Relaxed point defects in NbN (P-6m2)

Each is one defect in a periodic cell, named by the atoms that it adds and removes. Nearby atoms may have rearranged, and its site needn't be the most stable one. Unless it was free, the lattice is the bulk crystal's, which may come from another functional.

One interstitial Li atom (LiN36Nb36), relaxed in r2SCAN with the lattice free:
73
Lattice="-4.44 -7.6903 0 8.88 0 0 0 0 11.5404" pbc="T T T"
Nb -1.475 -7.688 0.008
Nb 1.476 -7.688 0.008
Nb 4.441 -7.638 0.042
Nb -2.958 -5.128 0.004
Nb 0.001 -5.133 0.008
Nb 2.959 -5.128 0.004
Nb 1.527 -2.591 0.042
Nb 4.441 -2.563 0.004
Nb 7.354 -2.591 0.042
N -1.477 -5.983 1.447
N 1.478 -5.983 1.447
N 4.441 -0.853 1.447
N 4.441 -5.972 1.455
N 0.001 -3.425 1.455
N 2.97 -3.424 1.455
N 5.911 -3.424 1.455
N 1.486 -0.852 1.455
N 7.395 -0.852 1.455
Nb -2.958 -5.128 2.892
Nb 0.001 -5.128 2.891
Nb 2.959 -5.128 2.892
Nb -1.479 -2.564 2.896
Nb 1.48 -2.564 2.896
Nb 4.441 -2.563 2.892
Nb 0.001 -0.001 2.896
Nb 2.961 -0.001 2.891
Nb 5.92 -0.001 2.891
N -1.48 -5.982 4.33
N 1.481 -5.982 4.33
N 4.441 -5.981 4.33
N 0.001 -3.42 4.33
N 2.962 -3.419 4.33
N 5.92 -3.419 4.33
N 1.481 -0.855 4.33
N 4.441 -0.855 4.33
N 7.4 -0.855 4.33
Nb -2.958 -5.128 5.768
Nb 0.001 -5.128 5.769
Nb 2.959 -5.128 5.768
Nb -1.479 -2.564 5.764
Nb 1.48 -2.564 5.764
Nb 4.441 -2.563 5.768
Nb 0.001 -0.001 5.764
Nb 2.961 -0.001 5.769
Nb 5.92 -0.001 5.769
N -1.477 -5.983 7.213
N 1.478 -5.983 7.213
N 4.441 -5.972 7.205
N 0.001 -3.425 7.205
N 2.97 -3.424 7.205
N 5.911 -3.424 7.205
N 1.486 -0.852 7.205
N 4.441 -0.853 7.213
N 7.395 -0.852 7.205
Nb 4.441 -7.638 8.618
Nb 1.527 -2.591 8.618
Nb 7.354 -2.591 8.618
Nb -1.475 -7.688 8.652
Nb 1.476 -7.688 8.652
Nb -2.958 -5.128 8.656
Nb 0.001 -5.133 8.652
Nb 2.96 -5.128 8.656
Nb 4.441 -2.563 8.656
N -1.473 -5.986 10.1
N 1.474 -5.986 10.1
N 4.441 -5.979 10.1
N 0.001 -3.463 10.1
N 2.963 -3.42 10.1
N 5.918 -3.42 10.1
Li 0.001 -1.71 10.1
N 1.519 -0.833 10.1
N 4.441 -0.848 10.1
N 7.362 -0.833 10.1
